Relaxed structures from a DFT study of interstitial O in a stack of orthorhombic Hf0.5Zr0.5O2 between TiN(111) electrodes

They can include metastable forms and reference structures, such as a clean host or a free molecule. Learned potentials proposed many of the starting structures, and made any amorphous part.

A periodic cell (Hf36N60O145Ti80Zr36, net moment 1.6 μB), relaxed in r2SCAN:
357
Lattice="15.1531 0 0 0 10.5307 0 -2.4378 1.1262 24.9902" pbc="T T T"
Ti 1.122 2.72 0.037
Ti 10.174 2.729 0.013
Ti 4.114 2.811 0.019
Ti 1.113 7.988 0.038
Ti 4.123 8.082 0.012
Ti 2.694 0.138 0.072
Ti 2.683 5.399 0.066
N 7.21 1.054 1.048
N 10.236 6.263 0.983
N 1.138 0.985 1.13
N 4.172 1.048 1.123
N 10.27 0.985 1.079
N 13.277 1.006 1.084
N 2.625 3.638 1.132
N 11.745 3.626 1.059
N 14.762 3.633 1.086
N 5.668 3.689 1.069
N 8.71 3.663 1.055
N 1.145 6.256 1.127
N 4.169 6.308 1.116
N 7.194 6.314 1.06
N 13.261 6.261 1.061
N 2.625 8.906 1.139
N 5.677 8.948 1.09
N 8.713 8.906 1.061
N 11.761 8.883 1.082
N 14.778 8.91 1.11
Ti 7.201 4.518 2.248
Ti 10.238 4.556 2.226
Ti 11.739 7.15 2.242
Ti 8.712 7.154 2.223
Ti 2.643 1.909 2.342
Ti 5.678 1.919 2.26
Ti 8.714 1.899 2.277
Ti 11.771 1.881 2.257
Ti 14.759 1.873 2.3
Ti 1.138 4.533 2.304
Ti 4.167 4.537 2.317
Ti 13.271 4.498 2.285
Ti 14.782 7.137 2.299
Ti 2.649 7.171 2.336
Ti 5.683 7.189 2.257
Ti 13.269 9.743 2.304
Ti 1.128 9.791 2.32
Ti 4.181 9.807 2.318
Ti 7.202 9.793 2.261
Ti 10.234 9.798 2.289
N 5.687 0.16 3.514
N 4.168 2.77 3.549
N 7.202 2.78 3.495
N 10.237 2.767 3.501
N 13.259 2.768 3.544
N 5.685 5.42 3.509
N 8.726 5.406 3.476
N 11.746 5.389 3.498
N 4.165 8.034 3.546
N 7.21 8.044 3.494
N 10.237 8.025 3.497
N 13.249 8.024 3.532
N 8.728 10.673 3.5
N 11.751 10.659 3.527
N 1.137 2.759 3.561
N 2.649 5.395 3.566
N 14.768 5.386 3.55
N 1.129 8.029 3.563
N 2.647 10.658 3.567
N 14.771 10.661 3.558
Ti 7.216 0.988 4.711
Ti -0.303 3.582 4.73
Ti 5.677 3.63 4.746
Ti 11.66 3.596 4.715
Ti 8.721 3.661 4.716
Ti 7.211 6.279 4.694
Ti 10.243 6.284 4.737
Ti 13.222 6.34 4.678
Ti 8.725 8.919 4.718
Ti 1.141 0.99 4.838
Ti 4.164 1.01 4.789
Ti 10.241 1.018 4.768
Ti 13.239 0.994 4.778
Ti 2.678 3.662 4.826
Ti 1.152 6.251 4.816
Ti 4.162 6.266 4.805
Ti -0.38 8.919 4.798
Ti 2.667 8.909 4.814
Ti 5.685 8.911 4.758
Ti 11.725 8.914 4.793
N 5.729 1.906 5.939
N 8.731 1.889 5.929
N 7.216 4.543 5.868
N 10.246 4.497 5.925
O 13.23 4.557 5.921
N 8.719 7.148 5.914
N -0.399 7.152 5.935
N 5.696 7.167 5.935
N 11.725 7.162 5.942
N 7.213 9.831 5.905
N 10.222 9.776 5.943
N -0.399 1.874 5.98
N 2.672 1.854 6.013
N 11.74 1.903 5.951
N 1.141 4.508 5.993
N 4.198 4.502 5.991
N 2.655 7.117 5.995
N 1.121 9.781 6.004
N 4.186 9.772 5.961
N 13.201 9.8 6.014
Ti 7.249 2.833 7.01
Ti 5.772 5.388 7.001
Ti 8.73 5.371 7.022
Ti 7.212 8.086 6.984
Ti 5.682 10.692 7.02
Ti 1.114 2.772 7.118
Ti 4.239 2.76 7.144
Ti 10.263 2.757 7.119
Ti 13.264 2.776 7.072
Ti -0.413 5.448 7.088
Ti 11.672 5.461 7.125
Ti 1.097 8.033 7.136
Ti 4.214 8.05 7.13
Ti 10.215 8.002 7.101
Ti 13.258 7.979 7.075
Ti -0.458 10.674 7.104
Ti 8.724 10.662 7.056
Ti 11.668 10.718 7.108
Ti 2.685 5.325 7.196
Ti 2.699 10.554 7.186
O 5.843 8.966 8.146
O 5.876 3.646 8.205
N 13.271 6.146 8.226
O 7.225 6.318 8.161
O 1.227 1.092 8.335
O -0.586 3.529 8.413
O 8.727 3.631 8.43
O 10.065 6.248 8.422
O 1.104 6.355 8.367
O -0.572 8.748 8.448
O 4.253 0.916 8.481
O 9.915 1.046 8.505
O 8.712 8.807 8.451
Zr 2.694 2.261 9.524
Zr 10.371 4.504 9.632
Zr 0.684 4.717 9.603
Zr 2.614 7.539 9.565
Zr 10.43 9.82 9.584
Zr 0.699 10.002 9.577
Zr 8.069 1.88 9.719
Zr 13.105 1.772 9.796
Zr 4.936 4.474 9.809
Zr 8.033 7.186 9.798
Zr 4.813 9.673 9.764
Zr 13.073 7.262 9.881
O 6.646 0.629 10.622
O 6.642 3.209 10.737
O 11.733 3.28 10.685
O 6.62 5.885 10.707
O 6.588 8.48 10.719
O 11.69 0.647 10.838
O 11.697 5.911 10.79
O 11.671 8.581 10.8
O 1.411 3.292 10.943
O 1.756 0.743 10.997
O 9.139 5.827 11.044
O 1.753 5.987 11.029
O 1.3 8.562 11.005
O 9.153 0.558 11.106
O 4.007 2.949 11.12
O 9.197 3.194 11.101
O -0.816 5.656 11.063
O -0.831 10.868 11.072
O 9.141 8.422 11.192
O 3.92 8.188 11.258
O -1.092 2.897 11.389
O 4.377 5.446 11.646
O 13.987 8.148 11.584
O 4.359 10.734 11.577
Hf 5.511 1.831 11.997
Hf 7.72 4.514 11.974
Hf 12.9 4.485 12.014
Hf 5.474 7.115 12.035
Hf 7.718 9.793 11.954
Hf 10.55 1.9 12.055
Hf 10.561 7.159 12.075
Hf 2.683 9.733 12.149
Hf 12.877 9.782 12.114
Hf 0.459 1.829 12.182
Hf 2.7 4.476 12.17
Hf 0.46 7.082 12.225
O 6.87 0.704 13.247
O 11.865 0.681 13.339
O 6.44 3.334 13.262
O 11.511 3.317 13.274
O 11.887 5.933 13.303
O 6.872 5.966 13.274
O 6.434 8.606 13.261
O 11.482 8.577 13.329
O 1.409 3.208 13.451
O 1.76 5.836 13.498
O 1.397 8.482 13.491
O 1.752 11.114 13.48
O 8.843 4.022 13.732
O 9.502 1.401 13.795
O 9.5 6.651 13.788
O 8.814 9.307 13.77
O -0.638 1.318 13.885
O 4.508 1.437 13.896
O -1.27 4.016 13.85
O 3.756 3.98 13.932
O 4.511 6.709 13.942
O 3.75 9.261 13.937
O -0.616 6.587 13.954
O -1.309 9.311 13.953
Zr 7.814 2.273 14.568
Zr 12.875 2.251 14.62
Zr 5.439 4.897 14.567
Zr 10.498 4.876 14.589
Zr 7.809 7.543 14.566
Zr 12.879 7.517 14.635
Zr 10.473 10.142 14.613
Zr 5.43 10.163 14.56
Zr 2.814 2.198 14.717
Zr 2.805 7.476 14.736
Zr 0.376 4.825 14.759
Zr 0.393 10.104 14.757
O 6.471 3.52 15.848
O 6.457 8.781 15.85
O 6.845 0.874 15.854
O 11.862 0.885 15.903
O 11.507 3.513 15.87
O 6.852 6.136 15.861
O 11.862 6.144 15.886
O 11.496 8.779 15.895
O 1.748 0.889 16.007
O 1.417 3.507 16.024
O 1.75 6.153 16.019
O 1.407 8.778 16.042
O 8.864 2.847 16.338
O 8.856 8.11 16.339
O -1.238 2.833 16.396
O 3.813 2.83 16.446
O 4.428 5.45 16.366
O 9.482 5.458 16.368
O -1.258 8.081 16.442
O 4.423 10.723 16.36
O 9.469 10.732 16.385
O -0.635 5.459 16.498
O 3.806 8.101 16.458
O -0.637 10.736 16.493
Hf 5.487 1.917 17.107
Hf 10.497 1.925 17.145
Hf 7.82 4.546 17.133
Hf 5.483 7.179 17.101
Hf 10.501 7.193 17.131
Hf 7.804 9.814 17.131
Hf 12.847 4.545 17.169
Hf 2.791 4.561 17.219
Hf 2.793 9.827 17.225
Hf 12.846 9.813 17.173
Hf 0.402 1.92 17.263
Hf 0.402 7.183 17.274
O 6.491 3.25 18.404
O 11.494 3.288 18.432
O 6.815 5.894 18.43
O 11.845 5.919 18.437
O 6.473 8.521 18.416
O 11.488 8.546 18.441
O 6.812 11.161 18.443
O 1.732 5.833 18.525
O 1.73 11.105 18.515
O 11.838 11.179 18.455
O 1.427 3.208 18.584
O 1.429 8.473 18.593
O 4.424 1.36 18.788
O 4.422 6.63 18.777
O 9.461 1.402 18.886
O -1.276 3.997 18.908
O 3.817 3.973 18.916
O 8.826 4.009 18.921
O 9.459 6.646 18.862
O 3.812 9.248 18.929
O -1.279 9.272 18.918
O 8.82 9.281 18.888
O -0.635 1.367 19.009
O -0.631 6.631 19.02
Zr 7.819 2.239 19.744
Zr 12.85 2.258 19.719
Zr 5.441 4.878 19.668
Zr 10.471 4.906 19.695
Zr 7.821 7.488 19.701
Zr 12.846 7.531 19.72
Zr 5.429 10.157 19.689
Zr 10.457 10.158 19.708
Zr 2.862 2.176 19.773
Zr 0.368 4.822 19.791
Zr 2.875 7.438 19.779
Zr 0.372 10.088 19.787
O 1.688 0.956 21.038
O 6.421 3.556 20.997
O 11.402 3.549 21.057
O 4.187 5.784 21.11
O 1.695 6.22 21.054
O 6.759 6.155 21.096
O 11.871 6.18 21.054
O 6.415 8.791 21.056
O 11.429 8.825 21.06
O 4.171 11.046 21.129
O 6.729 11.433 21.104
O 11.894 11.452 21.079
O 1.402 3.595 21.231
O 1.393 8.857 21.232
O 8.913 8.203 21.325
O -1.27 2.982 21.401
O 3.865 3.094 21.412
O 9.393 5.622 21.377
O -1.264 8.246 21.405
O 3.86 8.343 21.424
O 9.412 10.913 21.369
O 8.838 2.928 21.474
O -0.729 5.522 21.488
O -0.717 10.79 21.49
Hf 7.884 9.8 22.114
Hf 0.267 1.942 22.165
Hf 5.318 2.002 22.224
Hf 7.867 4.619 22.17
Hf 2.845 4.734 22.226
Hf 0.258 7.194 22.177
Hf 5.34 7.229 22.218
Hf 2.826 9.965 22.214
Hf 10.481 2.008 22.264
Hf 12.779 4.643 22.278
Hf 10.458 7.258 22.273
Hf 12.795 9.899 22.267
O 12.217 3.02 23.615
O 11.092 5.633 23.576
O 4.634 5.661 23.601
O 12.246 8.292 23.621
O 11.017 10.918 23.604
O 4.767 11.036 23.637
O 6.378 3.035 23.654
O 1.65 5.726 23.67
O 1.65 11.002 23.659
O 7.797 10.98 23.77
O 0.231 3.03 23.851
O 0.247 8.306 23.853
Ti 10.801 3.907 24.909
Ti 4.75 3.98 24.908
Ti 6.217 6.545 24.92
Ti 9.344 6.465 24.906
Ti 12.367 6.537 24.941
Ti 10.863 9.171 24.928
Ti 4.711 9.256 24.907
Ti 6.328 1.243 24.983
Ti 9.359 1.182 24.984
Ti 3.238 1.273 24.978
Ti 12.347 1.276 24.961
Ti 3.254 6.565 24.96
Ti 7.819 9.178 24.975

A periodic cell (Hf36N60O145Ti80Zr36, net moment 0.5 μB), relaxed in r2SCAN:
357
Lattice="15.1531 0 0 0 10.5307 0 -2.4378 1.1262 24.9902" pbc="T T T"
Ti 2.92 0.176 0.023
Ti 10.357 2.737 0.016
Ti 4.318 2.821 0.002
Ti 2.911 5.435 0.018
Ti 4.324 8.089 0.005
N 11.93 3.638 1.043
N 14.961 3.672 1.04
N 10.442 6.29 1
N 13.46 6.285 1.04
N 1.346 1.031 1.067
N 10.469 1.002 1.076
N 13.469 1.029 1.058
N 4.397 1.064 1.094
N 7.418 1.068 1.052
N 2.841 3.673 1.089
N 5.885 3.693 1.051
N 8.912 3.679 1.068
N 1.359 6.303 1.071
N 4.396 6.325 1.086
N 7.412 6.324 1.061
N 2.84 8.943 1.096
N 8.926 8.926 1.067
N 11.959 8.908 1.089
N 14.979 8.948 1.066
N 5.896 8.952 1.07
Ti -0.19 1.902 2.241
Ti 5.886 1.928 2.249
Ti 11.968 1.905 2.239
Ti 1.347 4.561 2.233
Ti 10.435 4.574 2.221
Ti -0.165 7.161 2.243
Ti 5.9 7.204 2.248
Ti 8.915 7.172 2.231
Ti 11.939 7.175 2.233
Ti 2.855 1.936 2.296
Ti 8.913 1.917 2.281
Ti 7.413 4.533 2.255
Ti 13.475 4.523 2.255
Ti 4.379 4.571 2.283
Ti 2.869 7.199 2.295
Ti 1.343 9.814 2.257
Ti 4.393 9.833 2.289
Ti 7.415 9.804 2.267
Ti 10.437 9.822 2.29
Ti 13.476 9.783 2.274
N -0.176 0.166 3.491
N 5.894 0.17 3.51
N 8.929 0.159 3.513
N 1.347 2.794 3.494
N 4.38 2.789 3.517
N 7.398 2.793 3.49
N 10.445 2.782 3.496
N 13.469 2.8 3.499
N -0.17 5.421 3.487
N 2.876 5.422 3.518
N 5.891 5.436 3.499
N 8.925 5.421 3.481
N 11.952 5.409 3.475
N 10.434 8.044 3.497
N 1.349 8.065 3.499
N 4.379 8.056 3.527
N 7.412 8.061 3.501
N 13.453 8.057 3.484
N 2.861 10.687 3.515
N 11.957 10.681 3.509
Ti 13.433 6.37 4.631
Ti 1.338 1.005 4.733
Ti 7.409 1.018 4.715
Ti 13.454 1.066 4.732
Ti -0.085 3.613 4.672
Ti 5.874 3.65 4.738
Ti 11.882 3.625 4.679
Ti 8.916 3.66 4.719
Ti 1.405 6.303 4.722
Ti 7.412 6.293 4.704
Ti 10.453 6.283 4.731
Ti -0.175 8.94 4.717
Ti 8.929 8.927 4.737
Ti 4.366 1.028 4.767
Ti 10.459 1.024 4.762
Ti 2.9 3.692 4.765
Ti 4.386 6.302 4.794
Ti 5.885 8.923 4.763
Ti 11.929 8.918 4.775
Ti 2.876 8.959 4.766
N -0.183 7.211 5.837
N -0.208 1.944 5.913
N 2.864 1.887 5.936
N 5.902 1.915 5.938
N 8.922 1.917 5.939
N 11.99 1.93 5.922
N 1.381 4.543 5.884
N 10.467 4.509 5.918
N 7.402 4.554 5.871
O 13.477 4.555 5.875
N 11.95 7.15 5.917
N 8.923 7.162 5.912
N 1.333 9.811 5.912
N 10.425 9.788 5.92
N 13.426 9.814 5.947
N 4.388 4.523 5.978
N 2.867 7.142 5.972
N 5.89 7.173 5.952
N 4.375 9.79 5.952
N 7.432 9.845 5.95
Ti -0.115 5.524 6.887
Ti 1.346 2.776 6.974
Ti 10.512 2.807 7.034
Ti 7.382 2.859 7.011
Ti 5.956 5.379 7.022
Ti 8.93 5.388 6.996
Ti 1.267 8.07 7.045
Ti 7.397 8.056 7.009
Ti -0.219 10.715 6.974
Ti 5.847 10.69 7.031
Ti 8.94 10.751 7.042
Ti 13.492 2.849 7.141
Ti 11.936 5.46 7.085
Ti 10.443 7.968 7.081
Ti 13.495 7.965 7.053
Ti 4.384 8.056 7.121
Ti 2.863 10.63 7.119
Ti 11.94 10.728 7.068
Ti 4.389 2.767 7.161
Ti 2.843 5.281 7.213
O 1.264 6.323 8.231
O 7.456 6.263 8.189
O -0.322 8.881 8.213
O 6.005 8.979 8.229
O 1.257 1.109 8.251
O 6.001 3.67 8.265
O 10.457 6.117 8.34
N 13.644 6.075 8.285
O 8.855 3.545 8.369
O 4.308 0.952 8.478
O 8.959 8.493 8.524
O 9.022 0.587 8.953
O 14.061 3.147 9.033
Zr 2.567 2.339 9.494
Zr 0.256 4.728 9.469
Zr 10.494 9.81 9.457
Zr 0.795 9.991 9.511
Zr 10.267 4.427 9.648
Zr 2.56 7.482 9.562
Zr 12.918 1.668 9.797
Zr 7.835 1.918 9.812
Zr 4.866 4.512 9.814
Zr 4.751 9.732 9.764
Zr 12.843 7.022 9.908
Zr 7.776 7.335 9.89
O 6.44 0.677 10.662
O 11.532 3.163 10.711
O 6.425 5.936 10.748
O 1.137 3.294 10.835
O 11.424 8.414 10.767
O 6.368 8.563 10.819
O 11.454 0.529 10.914
O 6.426 3.281 10.856
O 11.505 5.755 10.866
O 8.958 5.86 10.941
O 1.485 5.957 10.905
O 1.658 0.769 10.968
O 1.186 8.55 10.976
O -0.966 10.804 11.033
O 3.818 2.985 11.131
O 9.017 3.245 11.101
O -1.034 5.551 11.156
O 3.772 8.205 11.263
O 13.81 8.089 11.398
O 8.866 8.393 11.389
O 8.872 0.689 11.477
O 4.141 5.501 11.591
O 4.213 10.738 11.593
O 13.711 2.706 11.717
Hf 7.566 4.557 12.016
Hf 12.695 9.71 12.046
Hf 0.282 1.803 12.147
Hf 5.302 1.867 12.064
Hf 10.375 1.863 12.119
Hf 12.696 4.395 12.101
Hf 2.468 4.482 12.061
Hf 5.272 7.125 12.093
Hf 10.345 7.117 12.087
Hf 2.541 9.742 12.139
Hf 7.545 9.831 12.083
Hf 0.284 7.083 12.158
O 6.656 0.731 13.332
O 11.731 0.666 13.348
O 6.261 3.348 13.325
O 11.289 3.324 13.334
O 11.694 5.933 13.337
O 6.678 5.966 13.31
O 6.236 8.604 13.346
O 11.296 8.57 13.309
O 1.206 3.238 13.375
O 1.591 5.865 13.415
O 1.223 8.485 13.446
O 1.582 11.121 13.445
O 8.655 4.023 13.758
O 9.298 6.635 13.812
O 4.305 1.43 13.935
O 3.555 3.989 13.888
O -0.788 6.599 13.909
O 8.598 9.336 13.912
O 13.691 9.267 13.851
O -0.744 1.316 13.971
O 9.396 1.44 13.986
O 13.65 4.041 13.984
O 4.324 6.688 13.965
O 3.569 9.262 13.96
Zr 12.715 2.217 14.613
Zr 7.64 2.273 14.618
Zr 5.239 4.868 14.591
Zr 10.323 4.86 14.619
Zr 7.619 7.533 14.617
Zr 12.687 7.494 14.611
Zr 10.317 10.146 14.634
Zr 5.252 10.156 14.617
Zr 2.596 2.218 14.674
Zr 0.215 4.844 14.701
Zr 2.61 7.477 14.705
Zr 0.217 10.084 14.708
O 6.67 0.865 15.903
O 11.706 0.853 15.907
O 6.279 3.506 15.885
O 11.313 3.48 15.897
O 6.657 6.123 15.891
O 11.685 6.123 15.89
O 11.316 8.746 15.892
O 6.266 8.765 15.905
O 1.595 0.852 15.972
O 1.221 3.481 15.957
O 1.576 6.12 15.963
O 1.23 8.746 15.992
O -1.45 2.781 16.445
O 3.614 2.805 16.444
O 8.662 2.831 16.409
O 4.253 5.426 16.414
O 9.303 5.439 16.4
O -1.438 8.067 16.399
O 8.657 8.071 16.41
O 4.267 10.695 16.427
O -0.798 5.437 16.474
O 3.607 8.067 16.478
O -0.793 10.683 16.482
O 9.326 10.693 16.46
Hf 5.294 1.906 17.137
Hf 10.327 1.903 17.148
Hf 12.674 4.528 17.142
Hf 5.293 7.167 17.135
Hf 10.325 7.165 17.149
Hf 0.223 1.889 17.202
Hf 2.595 4.53 17.191
Hf 7.633 4.539 17.157
Hf 0.218 7.169 17.208
Hf 2.602 9.804 17.203
Hf 7.636 9.802 17.161
Hf 12.67 9.798 17.152
O 6.293 3.256 18.421
O 6.642 5.896 18.45
O 11.675 5.901 18.421
O 6.282 8.522 18.448
O 11.311 8.535 18.447
O 11.681 11.17 18.433
O 1.237 3.223 18.495
O 11.308 3.278 18.453
O 1.566 5.855 18.478
O 1.238 8.49 18.512
O 1.569 11.121 18.487
O 6.646 11.163 18.468
O 4.27 1.366 18.868
O 9.314 1.387 18.927
O -1.467 4.007 18.896
O 3.606 3.986 18.931
O 4.268 6.633 18.862
O 9.305 6.626 18.909
O -1.464 9.264 18.894
O 8.638 9.269 18.932
O -0.788 1.365 18.975
O 8.636 4.004 18.951
O -0.796 6.635 18.969
O 3.606 9.265 18.955
Zr 2.634 2.184 19.721
Zr 7.64 2.223 19.725
Zr 12.693 2.245 19.688
Zr 0.185 4.828 19.724
Zr 5.268 4.858 19.68
Zr 10.315 4.87 19.696
Zr 2.637 7.45 19.72
Zr 7.639 7.475 19.704
Zr 12.682 7.509 19.699
Zr 0.189 10.085 19.73
Zr 5.265 10.138 19.709
Zr 10.315 10.136 19.694
O 6.24 3.52 20.997
O 11.711 6.15 21.005
O 1.537 6.175 21.031
O 1.542 11.442 21.032
O 11.743 11.428 21.015
O 1.238 3.542 21.091
O 11.257 3.516 21.104
O 6.636 6.127 21.108
O 1.238 8.808 21.101
O 6.239 8.768 21.076
O 11.281 8.788 21.096
O 6.63 11.41 21.12
O 4.103 5.632 21.247
O -1.393 2.969 21.348
O -1.389 8.232 21.35
O 4.116 10.915 21.276
O 3.666 2.941 21.405
O -0.873 5.515 21.429
O 9.256 5.55 21.415
O 3.659 8.2 21.404
O 8.721 8.171 21.351
O -0.863 10.77 21.44
O 9.303 10.838 21.387
O 8.669 2.882 21.468
Hf 0.106 1.929 22.122
Hf 2.656 4.606 22.135
Hf 0.108 7.197 22.128
Hf 7.729 9.787 22.134
Hf 2.664 9.87 22.139
Hf 10.308 1.943 22.199
Hf 7.697 4.55 22.196
Hf 5.202 7.218 22.217
Hf 10.267 7.187 22.206
Hf 5.223 2.011 22.253
Hf 12.666 4.643 22.264
Hf 12.667 9.903 22.259
O 6.516 3.055 23.609
O 11.162 5.671 23.566
O 11.122 10.929 23.571
O 12.434 3.082 23.659
O 1.878 5.712 23.694
O 4.992 5.714 23.666
O 12.469 8.356 23.671
O 1.872 10.98 23.692
O 5.048 11.05 23.703
O 0.456 3.058 23.764
O 0.473 8.329 23.769
O 7.997 10.984 23.771
Ti 12.545 1.327 24.905
Ti 10.992 3.923 24.909
Ti 4.973 4.002 24.887
Ti 9.54 6.492 24.919
Ti 3.484 6.573 24.95
Ti 6.441 6.557 24.94
Ti 12.569 6.588 24.889
Ti 11.054 9.19 24.932
Ti 4.94 9.272 24.886
Ti 9.552 1.191 24.976
Ti 3.461 1.276 24.968
Ti 6.528 1.263 24.98
Ti -1.109 3.896 24.97
Ti -1.113 9.158 24.979
Ti 8.026 9.197 24.983
